Relaxed point defects in KScSeS (R3m)

Each is one defect in a periodic cell, named by the atoms that it adds and removes. Nearby atoms may have rearranged, and its site needn't be the most stable one. Unless it was free, the lattice is the bulk crystal's, which may come from another functional.

One S vacancy (K12S11Sc12Se12, charge +2), loosely relaxed in r2SCAN+rVV10:
47
Lattice="-7.7793 2.2457 -7.3686 -1.9448 -7.8599 -7.3686 -9.7241 1.1228 7.3686" pbc="T T T"
K -9.717 -5.608 -14.694
Se -11.597 -4.529 -12.298
Sc -9.711 -3.088 -11.048
S -5.87 -5.646 -9.533
S -7.83 -2.253 -9.537
S -11.613 -2.237 -9.543
K -15.583 -4.468 -7.353
K -7.738 -4.462 -7.297
K -3.901 -4.525 -7.338
K -11.721 -4.45 -7.314
K -9.688 -1.081 -7.326
K -5.871 -1.115 -7.34
Se -7.763 -6.746 -5.058
Se -9.73 -3.35 -5.06
Se -11.781 -0.058 -5.125
Se -13.642 -3.38 -5.036
Se -5.812 -3.347 -5.034
Se -17.557 -3.398 -4.945
Se -7.776 0.084 -4.928
Sc -9.983 0.975 -3.682
Sc -5.575 0.989 -3.685
Sc -13.565 -5.617 -3.508
Sc -9.701 -5.598 -3.545
Sc -5.833 -5.607 -3.532
Sc -11.715 -2.293 -3.511
Sc -15.569 -2.248 -3.498
Sc -7.784 -2.242 -3.53
Sc -3.886 -2.234 -3.486
Sc -13.689 1.108 -3.511
S -11.663 -4.496 -2.168
S -7.774 -4.486 -2.184
S -13.637 -1.136 -2.151
S -9.734 -1.093 -2.188
S -5.81 -1.075 -2.171
S -1.92 -1.111 -2.166
S -11.654 2.228 -2.195
S -15.559 2.261 -2.16
K -11.645 0.016 -0.055
K -9.719 -3.396 0.013
K -5.885 -3.394 -0.017
K -3.834 0.015 0.038
K -7.773 -0.06 0.062
Se -11.661 -2.133 2.247
Se -13.51 1.074 2.235
Se -7.808 -2.265 2.329
Se -9.708 1.142 2.303
Sc -9.695 -1.066 3.858

One Se vacancy (K12S12Sc12Se11, charge +2), relaxed in r2SCAN+rVV10:
47
Lattice="-7.7793 2.2457 -7.3686 -1.9448 -7.8599 -7.3686 -9.7241 1.1228 7.3686" pbc="T T T"
Sc -9.93 -3.262 -10.741
S -9.668 -5.583 -9.62
S -5.903 -5.577 -9.638
S -7.782 -2.322 -9.64
S -11.735 -2.211 -9.481
K -15.533 -4.513 -7.39
K -7.785 -4.497 -7.363
K -3.926 -4.506 -7.357
K -5.862 -1.151 -7.356
K -11.673 -4.513 -7.334
K -13.625 -1.126 -7.3
K -9.685 -1.114 -7.339
Se -7.785 -6.74 -5.069
Se -9.728 -3.375 -5.073
Se -5.846 -3.376 -5.058
Se -11.651 0.011 -5.066
Se -3.821 -6.708 -5.05
Se -13.668 -3.35 -5.042
Se -7.719 0.047 -5.049
Sc -3.895 -2.245 -3.56
Sc -13.621 -5.613 -3.538
Sc -9.748 -5.627 -3.526
Sc -5.886 -5.614 -3.545
Sc -7.807 -2.293 -3.548
Sc -11.61 -2.236 -3.548
Sc -9.719 1.129 -3.547
Sc -13.578 1.165 -3.545
Sc -15.349 -2.127 -3.379
Sc -5.844 0.893 -3.373
S -11.682 -4.485 -2.177
S -7.794 -4.502 -2.167
S -9.705 -1.112 -2.186
S -1.961 -1.133 -2.194
S -15.559 2.233 -2.174
S -11.653 2.256 -2.185
S -5.842 -1.197 -2.114
S -13.537 -1.082 -2.119
K -9.728 -3.34 -0.025
K -7.8 0.003 0.037
K -3.86 0.023 0.028
K -11.645 0.012 0.051
Se -11.675 -2.31 2.321
Se -7.792 -2.305 2.328
Se -9.734 1.121 2.317
Se -13.673 1.151 2.319
Sc -9.727 -1.125 3.83
K -9.746 1.114 7.336

One Sc vacancy (K12S12Sc11Se12, charge -3), relaxed in r2SCAN+rVV10:
47
Lattice="-7.7793 2.2457 -7.3686 -1.9448 -7.8599 -7.3686 -9.7241 1.1228 7.3686" pbc="T T T"
Sc -9.724 -3.362 -10.901
S -9.727 -5.62 -9.529
S -5.866 -5.608 -9.549
S -7.787 -2.284 -9.546
S -11.622 -2.244 -9.539
K -15.603 -4.477 -7.432
K -11.642 -4.501 -7.296
K -7.824 -4.523 -7.295
K -3.966 -4.476 -7.334
K -5.855 -1.204 -7.332
K -13.509 -1.07 -7.32
K -9.688 -1.091 -7.338
Se -7.717 -6.764 -5.07
Se -17.496 -3.368 -5.073
Se -13.637 -3.37 -5.095
Se -9.71 -3.31 -5.069
Se -3.859 -6.744 -5.045
Se -5.834 -3.374 -5.041
Se -11.653 0.005 -5.021
Se -7.766 0.022 -5.044
Sc -13.509 -5.609 -3.548
Sc -5.935 -5.625 -3.511
Sc -11.629 -2.335 -3.537
Sc -7.832 -2.337 -3.511
Sc -15.557 -2.248 -3.527
Sc -3.884 -2.243 -3.53
Sc -9.729 1.117 -3.533
Sc -5.827 1.115 -3.533
Sc -13.67 1.192 -3.537
S -13.625 -1.136 -2.206
S -5.807 -1.089 -2.168
S -1.942 -1.129 -2.172
S -11.834 -4.412 -2.103
S -7.599 -4.392 -2.071
S -9.717 -1.112 -2.14
S -15.569 2.054 -2.099
S -11.653 2.236 -2.139
K -11.614 -6.709 -0.058
K -9.731 -3.421 -0.064
K -11.725 -0.038 0.002
K -3.835 0.005 0.029
K -7.771 0.021 0.075
Se -11.676 -2.27 2.306
Se -7.787 -2.273 2.27
Se -13.636 1.125 2.305
Se -9.793 1.077 2.267
Sc -9.66 -1.045 3.821

One Sc vacancy (K12S12Sc11Se12, charge -2, atomic moments summing to 0.6 μB), relaxed in r2SCAN+rVV10:
47
Lattice="-7.7793 2.2457 -7.3686 -1.9448 -7.8599 -7.3686 -9.7241 1.1228 7.3686" pbc="T T T"
Sc -9.715 -3.367 -10.906
S -11.616 -2.236 -9.554
S -9.723 -5.611 -9.533
S -5.882 -5.603 -9.538
S -7.787 -2.302 -9.533
K -15.608 -4.47 -7.436
K -11.649 -4.481 -7.32
K -7.821 -4.519 -7.287
K -3.953 -4.475 -7.337
K -5.85 -1.193 -7.329
K -13.526 -1.082 -7.337
K -9.689 -1.09 -7.347
Se -7.735 -6.803 -5.054
Se -3.885 -6.724 -5.054
Se -17.506 -3.371 -5.081
Se -13.633 -3.373 -5.09
Se -9.746 -3.307 -5.067
Se -7.764 0.013 -5.053
Se -5.83 -3.372 -5.031
Se -11.664 0.006 -5.035
Sc -13.554 -5.568 -3.492
Sc -5.915 -5.611 -3.483
Sc -15.564 -2.257 -3.539
Sc -11.649 -2.317 -3.524
Sc -7.831 -2.318 -3.51
Sc -3.871 -2.233 -3.532
Sc -13.66 1.141 -3.496
Sc -9.722 1.121 -3.537
Sc -5.831 1.124 -3.539
S -13.642 -1.154 -2.193
S -5.805 -1.09 -2.189
S -1.93 -1.122 -2.174
S -11.821 -4.424 -2.121
S -7.623 -4.4 -2.107
S -9.727 -1.104 -2.148
S -15.569 2.067 -2.117
S -11.65 2.232 -2.14
K -11.619 -6.709 -0.05
K -9.729 -3.424 -0.07
K -11.717 -0.032 -0.017
K -7.759 -0.003 0.04
K -3.842 0 0.008
Se -7.783 -2.271 2.282
Se -11.651 -2.24 2.293
Se -13.598 1.133 2.296
Se -9.741 1.093 2.311
Sc -9.65 -1.116 3.884

One interstitial S atom (K12S13Sc12Se12, charge -2), loosely relaxed in r2SCAN+rVV10:
49
Lattice="-7.7793 2.2457 -7.3686 -1.9448 -7.8599 -7.3686 -9.7241 1.1228 7.3686" pbc="T T T"
Sc -9.648 -3.384 -11.007
S -9.699 -5.6 -9.608
S -5.813 -5.541 -9.568
S -7.706 -2.261 -9.566
S -11.253 -2.422 -9.51
K -15.53 -4.562 -7.369
K -11.649 -4.524 -7.365
K -7.834 -4.518 -7.412
K -9.646 -1.11 -7.328
K -13.556 -1.093 -6.859
Se -5.861 -3.385 -5.259
Se -17.4 -3.308 -5.177
Se -7.789 -6.748 -5.084
Se -3.879 -6.723 -5.077
Se -9.737 -3.37 -5.083
Se -7.764 0.005 -5.08
Se -13.585 -3.433 -5.034
Se -11.588 0.045 -4.994
Sc -9.84 -5.681 -3.645
Sc -5.811 1.199 -3.64
Sc -13.67 -5.66 -3.53
Sc -11.629 -2.267 -3.521
Sc -15.546 -2.234 -3.545
Sc -13.612 1.164 -3.524
Sc -9.653 1.164 -3.541
Sc -5.869 -5.505 -3.448
Sc -7.696 -2.327 -3.45
Sc -4.036 -2.33 -3.381
S -8.243 -4.757 -2.153
S -11.751 -4.507 -2.203
S -5.907 -3.412 -2.184
S -13.587 -1.108 -2.201
S -9.698 -1.121 -2.168
S -15.614 2.181 -2.207
S -11.654 2.266 -2.168
S -1.964 -1.133 -2.138
S -5.777 -0.677 -2.147
K -11.635 -6.717 -0.005
K -13.594 -3.368 -0.013
K -9.772 -3.309 0.002
K -15.55 0.023 -0.012
K -11.706 -0.02 -0.023
K -7.794 0.033 -0.003
K -3.842 0.062 0.041
Se -11.709 -2.227 2.291
Se -7.821 -2.185 2.331
Se -13.616 1.082 2.292
Se -9.835 1.057 2.254
Sc -9.795 -1.15 3.838

One interstitial Se atom (K12S12Sc12Se13, charge -2), relaxed in r2SCAN+rVV10:
49
Lattice="-7.7793 2.2457 -7.3686 -1.9448 -7.8599 -7.3686 -9.7241 1.1228 7.3686" pbc="T T T"
Sc -9.736 -3.399 -10.961
S -11.672 -2.535 -9.698
S -5.829 -5.547 -9.612
S -7.728 -2.269 -9.616
S -9.703 -5.597 -9.539
K -7.784 -4.497 -7.359
K -11.658 -4.429 -7.363
K -7.788 2.242 -7.361
K -15.552 -4.54 -7.345
K -3.874 -4.473 -7.332
K -9.305 -1.397 -7.282
K -14.032 -1.343 -7.288
Se -3.872 -6.791 -5.111
Se -17.473 -3.349 -5.146
Se -7.807 0.055 -5.092
Se -7.832 -6.753 -5.034
Se -13.584 -3.364 -5.047
Se -9.761 -3.399 -5.024
Se -5.833 -3.359 -5.046
Se -11.677 0.006 -4.882
Sc -13.58 -5.621 -3.577
Sc -5.831 -5.636 -3.578
Sc -15.557 -2.235 -3.567
Sc -7.791 -2.222 -3.563
Sc -5.86 1.136 -3.581
Sc -9.752 -5.626 -3.517
Sc -11.669 -2.216 -3.494
Sc -13.593 1.117 -3.491
Sc -9.744 1.119 -3.511
Sc -3.891 -2.251 -3.183
S -6.072 -0.975 -2.304
S -1.691 -0.968 -2.288
S -7.835 -4.52 -2.226
S -11.666 -4.472 -2.148
S -13.638 -1.132 -2.132
S -9.72 -1.121 -2.132
S -15.549 2.247 -2.147
S -11.67 2.257 -2.13
Se -3.869 -2.28 -0.627
K -9.771 -3.327 0.025
K -15.531 0.01 0.036
K -11.673 0.002 0.043
K -7.742 -0.006 0.006
K -3.937 0.447 0.063
Se -9.675 1.16 2.219
Se -7.769 -2.206 2.324
Se -11.699 -2.218 2.354
Se -13.609 1.09 2.356
Sc -9.722 -1.081 3.792

One interstitial K atom (K13S12Sc12Se12, charge +1), relaxed in r2SCAN+rVV10:
49
Lattice="-7.7793 2.2457 -7.3686 -1.9448 -7.8599 -7.3686 -9.7241 1.1228 7.3686" pbc="T T T"
K -9.703 -5.605 -14.696
Sc -9.732 -3.406 -10.863
S -5.863 -5.622 -9.553
S -7.797 -2.268 -9.552
S -9.748 -5.63 -9.495
S -11.67 -2.243 -9.521
K -3.902 -4.995 -7.417
K -6.274 -0.887 -7.414
K -15.562 -4.477 -7.338
K -7.782 -4.499 -7.348
K -11.642 -4.43 -7.323
K -13.629 -1.136 -7.324
K -9.771 -1.128 -7.327
Se -7.756 -6.719 -5.054
Se -13.613 -3.386 -5.059
Se -11.67 -0.001 -5.052
Se -3.897 -6.794 -4.985
Se -17.531 -3.387 -5.048
Se -9.696 -3.364 -5.05
Se -5.86 -3.385 -5.019
Se -7.829 0.021 -4.988
Sc -15.584 -2.262 -3.56
Sc -11.657 -2.254 -3.556
Sc -13.614 1.139 -3.556
Sc -13.592 -5.597 -3.522
Sc -9.673 -5.591 -3.511
Sc -5.844 -5.62 -3.501
Sc -7.786 -2.249 -3.502
Sc -9.753 1.101 -3.49
Sc -5.869 1.131 -3.497
Sc -3.88 -2.241 -3.412
S -13.625 -1.129 -2.289
S -11.631 -4.485 -2.179
S -9.711 -1.162 -2.159
S -5.83 -1.128 -2.151
S -15.535 2.268 -2.177
S -11.69 2.272 -2.161
S -7.763 -4.482 -2.145
S -1.922 -1.109 -2.136
K -9.71 -3.387 0.034
K -7.711 -0.007 0.046
K -3.916 -0.042 0.041
K -11.204 0.265 -0.033
K -13.588 -1.112 0.527
Se -7.794 -2.237 2.311
Se -11.627 -2.276 2.363
Se -13.615 1.172 2.363
Se -9.662 1.158 2.377
Sc -9.701 -1.112 3.846

One interstitial Sc atom (K12S12Sc13Se12, charge +3), loosely relaxed in r2SCAN+rVV10:
49
Lattice="-7.7793 2.2457 -7.3686 -1.9448 -7.8599 -7.3686 -9.7241 1.1228 7.3686" pbc="T T T"
Sc -9.749 -3.492 -10.852
S -9.767 -5.639 -9.496
S -5.884 -5.584 -9.493
S -11.689 -2.302 -9.505
S -7.777 -2.305 -9.491
K -11.697 -4.471 -7.342
K -7.829 -4.521 -7.307
K -3.932 -4.47 -7.336
K -15.52 -4.428 -7.341
K -5.841 -1.167 -7.336
K -13.61 -1.125 -7.322
K -9.719 -1.118 -7.349
K -7.78 2.24 -7.345
Se -7.79 -6.747 -5.05
Se -3.878 -6.736 -5.065
Se -5.88 -3.394 -5.059
Se -11.658 0.005 -5.085
Se -7.774 0.008 -5.064
Se -17.522 -3.383 -5.018
Se -9.735 -3.376 -5.046
Se -13.609 -3.329 -5.04
Sc -9.733 1.116 -3.572
Sc -5.851 -5.674 -3.548
Sc -9.594 -5.545 -3.461
Sc -15.571 -2.253 -3.511
Sc -11.634 -2.183 -3.539
Sc -7.838 -2.229 -3.546
Sc -13.541 1.122 -3.54
Sc -5.956 1.157 -3.482
Sc -4.224 -2.438 -3.366
Sc -13.589 -5.23 -3.322
S -1.938 -1.12 -2.339
S -7.736 -4.467 -2.161
S -13.627 -1.13 -2.197
S -9.703 -1.123 -2.189
S -11.656 2.262 -2.19
S -11.607 -4.429 -2.11
S -5.892 -1.115 -2.133
S -15.473 2.263 -2.111
K -11.663 -0.004 -0.306
K -9.648 -3.37 0.028
K -7.778 -0.034 0.026
K -3.878 -0.006 0.02
Se -11.664 -2.393 2.296
Se -7.739 -2.262 2.325
Se -13.743 1.198 2.299
Se -9.585 1.204 2.311
Sc -11.659 0.006 2.641
Sc -9.378 -1.299 4.041

One interstitial Sc atom (K12S12Sc13Se12, charge +2, atomic moments summing to 0.8 μB), loosely relaxed in r2SCAN+rVV10:
49
Lattice="-7.7793 2.2457 -7.3686 -1.9448 -7.8599 -7.3686 -9.7241 1.1228 7.3686" pbc="T T T"
Sc -9.727 -3.474 -10.85
S -9.766 -5.641 -9.496
S -5.905 -5.581 -9.485
S -11.688 -2.296 -9.508
S -7.785 -2.324 -9.483
K -9.715 -1.114 -7.35
K -7.779 2.242 -7.351
K -11.695 -4.452 -7.342
K -7.833 -4.523 -7.304
K -3.937 -4.484 -7.35
K -15.522 -4.438 -7.335
K -5.852 -1.165 -7.348
K -13.612 -1.125 -7.313
Se -3.878 -6.738 -5.056
Se -5.875 -3.393 -5.057
Se -11.656 0.004 -5.073
Se -7.774 0.008 -5.056
Se -7.772 -6.744 -5.048
Se -17.52 -3.383 -5.029
Se -9.725 -3.36 -5.043
Se -13.616 -3.332 -5.039
Sc -9.729 1.118 -3.568
Sc -5.851 -5.668 -3.545
Sc -9.615 -5.554 -3.457
Sc -15.568 -2.249 -3.507
Sc -11.648 -2.21 -3.537
Sc -7.831 -2.234 -3.543
Sc -13.569 1.123 -3.539
Sc -5.925 1.165 -3.48
Sc -4.191 -2.421 -3.378
Sc -13.608 -5.308 -3.341
S -1.948 -1.126 -2.299
S -7.735 -4.467 -2.155
S -13.627 -1.13 -2.192
S -9.704 -1.124 -2.191
S -11.656 2.263 -2.19
S -11.601 -4.432 -2.11
S -5.885 -1.119 -2.135
S -15.47 2.272 -2.11
K -11.666 0 -0.307
K -9.659 -3.367 0.034
K -7.761 -0.041 0.025
K -3.872 -0.003 0.019
Se -11.696 -2.401 2.292
Se -7.747 -2.265 2.328
Se -13.758 1.175 2.291
Se -9.525 1.238 2.273
Sc -11.607 0.033 2.634
Sc -9.455 -1.271 4.027

S in place of one K atom (K11S13Sc12Se12, charge +1), relaxed in r2SCAN+rVV10:
48
Lattice="-7.7793 2.2457 -7.3686 -1.9448 -7.8599 -7.3686 -9.7241 1.1228 7.3686" pbc="T T T"
Sc -9.887 -3.312 -10.832
S -7.774 -2.323 -9.652
S -9.745 -5.606 -9.551
S -5.828 -5.603 -9.567
S -11.73 -2.202 -9.515
K -3.825 -4.618 -7.364
K -15.668 -4.492 -7.37
K -7.767 -4.491 -7.384
K -9.699 -1.05 -7.429
K -11.683 -4.462 -7.343
S -7.018 1.796 -6.417
Se -7.778 -6.735 -5.112
Se -17.738 -3.379 -5.116
Se -13.642 -3.358 -5.085
Se -9.662 -3.314 -5.104
Se -5.844 -3.347 -5.082
Se -11.679 0.027 -5.066
Se -7.891 0.204 -5.103
Se -3.947 -6.711 -4.987
Sc -9.759 -5.654 -3.576
Sc -11.623 -2.254 -3.592
Sc -3.873 -2.21 -3.551
Sc -13.658 1.157 -3.586
Sc -13.574 -5.624 -3.548
Sc -5.884 -5.599 -3.544
Sc -7.734 -2.393 -3.478
Sc -15.39 -2.196 -3.455
Sc -9.87 1.224 -3.453
Sc -5.781 1.106 -3.429
S -11.646 -4.487 -2.255
S -9.661 -1.093 -2.273
S -15.582 2.237 -2.272
S -7.813 -4.496 -2.163
S -13.576 -1.117 -2.166
S -5.843 -1.107 -2.187
S -1.927 -1.116 -2.231
S -11.753 2.28 -2.14
K -9.813 -3.371 -0.049
K -5.847 -3.345 0.028
K -11.68 -0.006 0.015
K -7.778 -0.015 0.006
K -3.751 0.004 0.002
K -15.599 0.05 -0.032
Se -7.815 -2.32 2.281
Se -11.712 -2.247 2.297
Se -9.734 1.121 2.253
Se -13.662 1.158 2.317
Sc -9.745 -1.126 3.803

S in place of one K atom (K11S13Sc12Se12, charge +3), relaxed in r2SCAN+rVV10:
48
Lattice="-7.7793 2.2457 -7.3686 -1.9448 -7.8599 -7.3686 -9.7241 1.1228 7.3686" pbc="T T T"
S -9.736 -5.621 -13.523
Sc -9.72 -3.246 -10.79
S -9.735 -5.62 -9.673
S -5.849 -5.567 -9.598
S -11.707 -2.282 -9.593
S -7.74 -2.28 -9.595
K -15.592 -4.574 -7.395
K -7.8 -4.499 -7.387
K -9.739 -1.089 -7.449
K -11.645 -4.475 -7.347
K -13.585 -1.108 -7.323
Se -3.736 -6.835 -5.247
Se -17.693 -3.48 -5.248
Se -7.79 0.18 -5.247
Se -7.701 -6.708 -5.082
Se -13.676 -3.356 -5.075
Se -5.866 -3.387 -5.055
Se -9.661 -3.314 -5.078
Se -11.627 0.027 -5.077
Sc -11.635 -2.276 -3.588
Sc -3.859 -2.229 -3.567
Sc -13.623 1.172 -3.589
Sc -9.806 -5.663 -3.544
Sc -13.589 -5.631 -3.545
Sc -6.007 -5.531 -3.416
Sc -7.792 -2.434 -3.416
Sc -15.334 -2.117 -3.411
Sc -9.835 1.057 -3.414
Sc -5.731 1.062 -3.425
S -11.668 -4.496 -2.231
S -13.52 -1.065 -2.162
S -9.683 -1.135 -2.205
S -5.882 -1.139 -2.224
S -1.944 -1.12 -2.218
S -15.563 2.246 -2.23
S -11.656 2.287 -2.207
S -7.834 -4.523 -2.094
K -13.586 -3.365 -0.056
K -3.871 -0.025 -0.08
K -9.81 -3.363 -0.024
K -15.542 0.026 -0.05
K -11.645 0.01 0.041
K -7.75 0.005 0.022
Se -11.686 -2.278 2.302
Se -7.798 -2.305 2.296
Se -13.648 1.125 2.304
Se -9.715 1.128 2.266
Sc -9.729 -1.093 3.825

S in place of one K atom (K11S13Sc12Se12, charge -1), relaxed in r2SCAN+rVV10:
48
Lattice="-7.7793 2.2457 -7.3686 -1.9448 -7.8599 -7.3686 -9.7241 1.1228 7.3686" pbc="T T T"
Se -11.496 -4.61 -12.282
Sc -9.602 -3.356 -10.792
S -11.638 -2.262 -9.569
S -5.784 -5.623 -9.536
S -7.719 -2.203 -9.504
S -9.685 -5.647 -9.438
K -15.715 -4.498 -7.355
K -7.725 -4.471 -7.357
K -11.66 -4.45 -7.365
K -13.572 -1.147 -7.363
K -9.581 -0.824 -7.342
S -2.937 -7.302 -6.924
Se -7.725 -6.734 -5.107
Se -13.638 -3.377 -5.107
Se -5.806 -3.378 -5.087
Se -9.679 -3.318 -5.129
Se -11.635 0.006 -5.039
Se -17.483 -3.403 -4.94
Se -7.747 -0.01 -4.921
Sc -13.598 -5.632 -3.566
Sc -9.731 -5.605 -3.61
Sc -11.668 -2.28 -3.582
Sc -3.836 -2.254 -3.577
Sc -13.626 1.121 -3.563
Sc -5.869 -5.587 -3.538
Sc -15.534 -2.266 -3.522
Sc -7.749 -2.26 -3.523
Sc -5.807 1.111 -3.472
Sc -9.692 0.998 -3.402
S -11.646 -4.496 -2.338
S -1.923 -1.138 -2.325
S -15.551 2.268 -2.272
S -7.762 -4.524 -2.194
S -5.781 -1.18 -2.166
S -13.595 -1.104 -2.19
S -11.656 2.258 -2.183
S -9.725 -1.228 -2.111
K -9.882 -3.664 0.012
K -13.564 -3.376 -0.031
K -7.74 -0.083 0.019
K -11.681 -0.033 0.023
K -3.853 -0.024 -0.03
K -15.617 0.16 0.022
Se -9.699 1.119 2.224
Se -11.636 -2.316 2.297
Se -7.773 -2.298 2.263
Se -13.621 1.122 2.285
Sc -9.7 -1.106 3.781

S in place of one K atom (K11S13Sc12Se12, charge -3), loosely relaxed in r2SCAN+rVV10:
48
Lattice="-7.7793 2.2457 -7.3686 -1.9448 -7.8599 -7.3686 -9.7241 1.1228 7.3686" pbc="T T T"
Se -11.628 -4.538 -12.175
Sc -9.765 -3.388 -10.757
S -5.788 -5.637 -9.485
S -7.769 -2.191 -9.487
S -9.727 -5.635 -9.362
S -11.659 -2.176 -9.447
S -2.48 -7.518 -7.445
K -3.756 -4.748 -7.361
K -15.913 -4.473 -7.34
K -7.715 -4.472 -7.347
K -11.724 -4.425 -7.322
K -13.618 -1.133 -7.334
K -5.976 -0.871 -7.33
K -9.52 -0.691 -7.335
Se -9.665 -3.262 -5.181
Se -7.694 -6.753 -5.12
Se -13.696 -3.38 -5.08
Se -5.831 -3.382 -5.093
Se -11.662 0.057 -5.049
Se -17.558 -3.409 -4.857
Se -7.782 0.048 -4.854
Sc -9.704 -5.589 -3.667
Sc -3.9 -2.27 -3.59
Sc -11.679 -2.22 -3.607
Sc -13.553 -5.654 -3.453
Sc -5.803 -5.633 -3.487
Sc -15.601 -2.289 -3.48
Sc -7.781 -2.225 -3.499
Sc -13.659 1.116 -3.538
Sc -9.757 1.137 -3.378
Sc -5.838 1.114 -3.426
S -11.57 -4.4 -2.464
S -1.97 -1.237 -2.445
S -15.588 2.267 -2.359
S -7.799 -4.496 -2.177
S -13.643 -1.13 -2.157
S -9.757 -1.197 -2.083
S -5.785 -1.156 -2.116
S -11.782 2.241 -2.062
K -9.978 -3.79 0.016
K -11.736 -0.065 0.045
K -7.741 -0.098 0.044
K -3.546 -0.006 0.001
Se -9.725 1.12 2.202
Se -11.686 -2.357 2.273
Se -7.809 -2.342 2.262
Se -13.649 1.158 2.315
Sc -9.749 -1.157 3.734

S in place of one K atom (K11S13Sc12Se12, charge +2, atomic moments summing to 0.7 μB), loosely relaxed in r2SCAN+rVV10:
48
Lattice="-7.7793 2.2457 -7.3686 -1.9448 -7.8599 -7.3686 -9.7241 1.1228 7.3686" pbc="T T T"
S -9.676 -5.584 -13.176
Sc -9.725 -3.276 -10.821
S -9.728 -5.616 -9.648
S -5.839 -5.598 -9.576
S -7.768 -2.255 -9.573
S -11.681 -2.244 -9.578
K -15.62 -4.555 -7.427
K -11.66 -4.466 -7.366
K -7.785 -4.492 -7.384
K -9.728 -1.043 -7.446
K -13.604 -1.12 -7.341
Se -3.908 -6.765 -5.157
Se -17.497 -3.365 -5.182
Se -7.815 -0.009 -5.154
Se -7.702 -6.722 -5.105
Se -13.678 -3.359 -5.083
Se -5.844 -3.377 -5.066
Se -9.676 -3.311 -5.103
Se -11.658 0.007 -5.074
Sc -13.597 -5.628 -3.567
Sc -9.771 -5.643 -3.58
Sc -11.65 -2.283 -3.586
Sc -3.85 -2.222 -3.581
Sc -13.635 1.161 -3.587
Sc -5.935 -5.55 -3.459
Sc -7.773 -2.366 -3.463
Sc -9.829 1.059 -3.451
Sc -5.758 1.071 -3.454
Sc -15.414 -2.158 -3.43
S -11.664 -4.507 -2.263
S -1.933 -1.114 -2.253
S -15.569 2.255 -2.263
S -13.568 -1.095 -2.176
S -9.714 -1.138 -2.193
S -5.84 -1.137 -2.207
S -11.674 2.26 -2.192
S -7.806 -4.507 -2.145
K -13.562 -3.408 -0.056
K -9.807 -3.389 -0.055
K -3.824 -0.041 -0.077
K -15.57 0.064 -0.057
K -11.671 -0.005 0.023
K -7.752 -0.004 0.006
Se -9.714 1.128 2.247
Se -11.68 -2.287 2.284
Se -7.802 -2.301 2.286
Se -13.655 1.135 2.281
Sc -9.729 -1.1 3.805

S in place of one Sc atom (K12S13Sc11Se12, charge +1), relaxed in r2SCAN+rVV10:
48
Lattice="-7.7793 2.2457 -7.3686 -1.9448 -7.8599 -7.3686 -9.7241 1.1228 7.3686" pbc="T T T"
Sc -9.726 -3.379 -10.924
S -9.733 -5.619 -9.559
S -5.869 -5.61 -9.527
S -7.791 -2.283 -9.525
S -11.627 -2.219 -9.538
K -19.434 -4.487 -7.368
K -15.591 -4.469 -7.39
K -11.704 -4.478 -7.398
K -7.758 -4.482 -7.383
K -9.727 -1.128 -7.353
K -3.897 -4.481 -7.305
K -13.605 -1.122 -7.332
K -5.827 -1.139 -7.306
Se -3.945 -6.733 -5.054
Se -17.518 -3.379 -5.069
Se -13.619 -3.375 -5.05
Se -7.803 -0.054 -5.056
Se -7.916 -6.648 -4.97
Se -9.715 -3.535 -4.97
Se -5.819 -3.364 -5.036
Se -11.698 -0.021 -5.042
S -9.701 -5.601 -3.891
Sc -3.83 -2.214 -3.551
Sc -5.846 1.124 -3.553
Sc -15.585 -2.26 -3.546
Sc -9.756 1.102 -3.533
Sc -13.641 -5.551 -3.442
Sc -5.788 -5.543 -3.445
Sc -11.75 -2.274 -3.435
Sc -7.69 -2.246 -3.447
Sc -13.677 1.065 -3.437
S -11.751 -4.453 -2.151
S -7.707 -4.452 -2.18
S -9.732 -1.14 -2.182
S -5.788 -1.103 -2.168
S -1.93 -1.116 -2.156
S -11.684 2.244 -2.183
S -13.645 -1.143 -2.136
S -15.564 2.149 -2.149
K -9.718 -3.414 -0.021
K -11.64 0.018 -0.003
K -7.784 -0.04 -0.029
K -3.892 -0.007 0.018
Se -11.611 -2.201 2.303
Se -7.787 -2.248 2.318
Se -13.546 1.148 2.305
Se -9.569 1.21 2.4
Sc -9.684 -1.181 3.931

S in place of one Sc atom (K12S13Sc11Se12, charge -1), loosely relaxed in r2SCAN+rVV10:
48
Lattice="-7.7793 2.2457 -7.3686 -1.9448 -7.8599 -7.3686 -9.7241 1.1228 7.3686" pbc="T T T"
Sc -9.726 -3.378 -10.886
S -9.734 -5.619 -9.524
S -5.876 -5.606 -9.521
S -7.792 -2.291 -9.522
S -11.603 -2.23 -9.491
K -15.604 -4.47 -7.397
K -9.698 -1.039 -7.36
K -11.65 -4.513 -7.308
K -7.791 -4.505 -7.339
K -3.96 -4.494 -7.281
K -5.867 -1.186 -7.283
K -13.535 -1.078 -7.282
Se -7.586 -6.775 -5.062
Se -17.518 -3.378 -5.055
Se -9.66 -3.196 -5.06
Se -3.905 -6.739 -5.008
Se -13.62 -3.371 -5.049
Se -5.822 -3.366 -4.984
Se -11.685 -0.015 -4.984
Se -7.787 -0.021 -5.006
S -9.687 -5.589 -4.92
Sc -13.601 -5.565 -3.459
Sc -15.588 -2.266 -3.534
Sc -3.847 -2.223 -3.516
Sc -9.747 1.106 -3.486
Sc -5.844 1.128 -3.516
Sc -5.815 -5.549 -3.381
Sc -11.73 -2.301 -3.413
Sc -7.704 -2.267 -3.372
Sc -13.686 1.097 -3.417
S -11.823 -4.42 -2.106
S -7.607 -4.398 -2.069
S -13.668 -1.157 -2.144
S -9.728 -1.117 -2.108
S -5.783 -1.074 -2.119
S -1.935 -1.117 -2.145
S -15.568 2.079 -2.11
S -11.663 2.235 -2.108
K -11.624 -6.714 -0.022
K -9.724 -3.426 -0.029
K -11.773 -0.058 -0.011
K -3.801 -0.022 0.011
K -7.784 0.027 0.066
Se -11.659 -2.263 2.33
Se -7.783 -2.251 2.318
Se -9.948 0.995 2.27
Se -13.628 1.139 2.333
Sc -9.672 -1.138 3.912
